Relaxed point defects in Hf2NbC2 (C2/c)

Each is one defect in a periodic cell, named by the atoms that it adds and removes. Nearby atoms may have rearranged, and its site needn't be the most stable one. Unless it was free, the lattice is the bulk crystal's, which may come from another functional.

One interstitial Ni atom (C28Hf28Nb14Ni), relaxed in r2SCAN with the lattice free:
71
Lattice="-0.0015 -9.8872 0.0117 -0.691 4.931 10.5603 -10.7705 19.754 15.819" pbc="T T T"
Nb -0.445 -5.544 1.329
Hf -0.457 -2.456 1.344
Hf -0.444 0.705 1.319
Hf -1.279 2.438 3.944
Nb -1.293 -4.361 3.972
Hf -1.292 -0.724 3.97
C -0.371 -5.782 5.297
C -3.134 -0.823 5.277
C -3.068 5.741 5.275
Hf -2.158 -2.461 6.599
Hf -2.165 0.725 6.608
Nb -2.152 4.323 6.606
C -1.241 -4.127 7.939
C -1.188 -0.848 7.922
C -4.022 0.828 7.94
C -3.952 4.071 7.93
Hf -3.052 -0.75 9.229
Nb -3.042 5.522 9.234
Hf -5.837 7.368 9.241
Nb -5.822 10.471 9.234
Hf -3.041 2.429 9.261
Hf -5.822 4.183 9.251
C -4.896 9.031 10.548
C -2.057 0.807 10.563
C -2.107 4.086 10.566
C -4.835 5.76 10.551
Hf -3.905 0.69 11.874
Nb -3.907 4.335 11.867
Hf -6.686 5.666 11.868
Hf -3.898 7.42 11.867
Nb -6.685 9.265 11.874
Hf -6.67 12.368 11.867
C -2.919 -0.857 13.205
C -5.685 4.114 13.18
C -2.977 5.756 13.203
C -8.487 9.02 13.18
C -5.743 10.681 13.182
C -8.555 15.664 13.178
Hf -4.651 2.427 14.441
Nb -4.765 5.541 14.512
Hf -7.56 7.374 14.51
Hf -4.767 9.119 14.515
Nb -7.552 10.442 14.531
Hf -7.573 14.139 14.482
C -6.573 5.772 15.835
C -6.626 9.007 15.845
C -9.375 10.671 15.842
Ni -6.599 12.333 15.834
C -9.439 13.995 15.833
Nb -5.647 4.338 17.149
Hf -5.639 7.405 17.17
Nb -8.435 9.239 17.168
Hf -5.625 10.527 17.186
Hf -8.548 12.353 17.239
Hf -8.431 15.548 17.153
C -7.514 10.666 18.499
C -7.455 13.985 18.486
C -10.281 15.637 18.475
C -10.221 18.91 18.465
Nb -9.292 10.445 19.813
Hf -9.294 14.089 19.806
Hf -9.3 17.247 19.801
C -8.364 9.02 21.129
C -8.302 15.636 21.12
C -11.091 20.581 21.102
Hf -10.159 12.35 22.419
Nb -10.156 19.144 22.434
Hf -10.147 15.53 22.45
Hf -11.034 14.055 25.071
Hf -11.042 17.241 25.081
Nb -11.046 20.343 25.062
